Relaxed structures: HfSeS on WSSe

In the stack, the two sheets are strained by up to about 3% to share a cell.

The stack (Hf3S7Se7W4), relaxed in r2SCAN+rVV10:
21
Lattice="6.4328 0 0 -3.2164 5.571 0 0 0 23.7313" pbc="T T F"
S 0 1.857 6.991
S 3.217 1.857 6.992
S -1.608 4.643 6.991
S 1.609 4.642 6.991
W 0 0 8.529
W 3.217 0.001 8.529
W -1.608 2.786 8.529
W 1.608 2.785 8.53
Se -0.002 1.857 10.24
Se 3.217 1.858 10.242
Se -1.607 4.645 10.236
Se 1.609 4.639 10.239
S 4.597 0.171 13.746
S 1.381 2.027 13.744
S -1.836 3.881 13.748
Hf 0.31 0.17 15.125
Hf 3.527 2.027 15.125
Hf 0.31 3.884 15.125
Se 2.455 0.17 16.724
Se -0.761 2.027 16.724
Se 2.454 3.884 16.724
